Relaxed point defects in ScWN3 (R3c)

Each is one defect in a periodic cell, named by the atoms that it adds and removes. Nearby atoms may have rearranged, and its site needn't be the most stable one. Unless it was free, the lattice is the bulk crystal's, which may come from another functional.

One interstitial H atom (HN48Sc16W16, charge +1), loosely relaxed in r2SCAN:
81
Lattice="-5.3177 -9.2105 0 -10.6354 0 0 -5.3177 -3.0702 -9.44" pbc="T T T"
W -13.294 -10.766 -8.699
W -18.6 -10.748 -8.679
W -15.959 -6.186 -8.694
W -10.62 -6.123 -8.696
N -14.957 -11.002 -7.858
N -9.636 -10.994 -7.888
N -17.996 -9.17 -7.856
N -9.536 -7.409 -7.87
N -12.279 -6.416 -7.866
N -10.042 -4.562 -7.852
N -6.941 -2.871 -7.889
N -12.67 -9.205 -7.847
N -14.89 -7.441 -7.841
N -6.952 -6.395 -7.833
N -15.337 -4.544 -7.85
N -12.234 -2.843 -7.844
Sc -10.531 -9.163 -7.167
Sc -15.939 -9.221 -7.077
Sc -13.243 -4.639 -7.107
Sc -8.008 -4.61 -7.086
W -5.27 -3.234 -6.42
H -12.086 -10.382 -6.339
W -13.275 -7.696 -6.313
W -7.953 -7.678 -6.315
W -10.636 -3.062 -6.319
N -11.375 -10.703 -5.642
N -16.544 -10.713 -5.488
N -14.332 -8.993 -5.479
N -9.033 -9.001 -5.531
N -16.94 -7.939 -5.475
N -11.607 -7.936 -5.502
N -13.887 -6.111 -5.511
N -8.583 -6.12 -5.493
N -11.711 -4.37 -5.494
N -6.365 -4.408 -5.505
N -14.33 -3.308 -5.48
N -8.971 -3.344 -5.493
Sc -7.977 -10.731 -4.729
Sc -15.919 -6.15 -4.705
Sc -10.632 -6.131 -4.731
Sc -8.05 -1.575 -4.612
W -10.662 -9.192 -3.991
W -13.278 -4.609 -3.954
W -7.979 -4.631 -3.956
W -15.967 -9.2 -3.949
N -4.292 -1.332 -3.213
N -12.301 -9.474 -3.131
N -6.995 -9.462 -3.136
N -10.052 -7.651 -3.133
N -15.342 -7.648 -3.122
N -12.238 -5.91 -3.123
N -6.917 -5.922 -3.134
N -9.643 -4.873 -3.135
N -4.318 -4.863 -3.14
N -7.377 -3.058 -3.122
N -12.683 -3.036 -3.134
N -9.606 -1.306 -3.102
Sc -13.283 -7.675 -2.357
Sc -7.984 -7.672 -2.366
Sc -10.632 -3.069 -2.361
Sc -5.309 -3.069 -2.377
W -10.629 -6.135 -1.595
W -5.314 -6.138 -1.6
W -7.965 -1.537 -1.578
W -2.658 -1.534 -1.615
N -13.886 -9.176 -0.77
N -8.604 -9.177 -0.804
N -6.381 -7.452 -0.786
N -11.691 -7.439 -0.777
N -14.295 -6.392 -0.764
N -8.98 -6.389 -0.773
N -5.92 -4.578 -0.776
N -9.025 -2.845 -0.76
N -3.726 -2.845 -0.796
N -11.653 -1.787 -0.769
N -6.307 -1.789 -0.761
N -11.229 -4.553 -0.749
Sc -15.944 -9.197 -0.045
Sc -10.634 -9.194 -0.006
Sc -13.297 -4.602 -0.021
Sc -7.947 -4.605 0
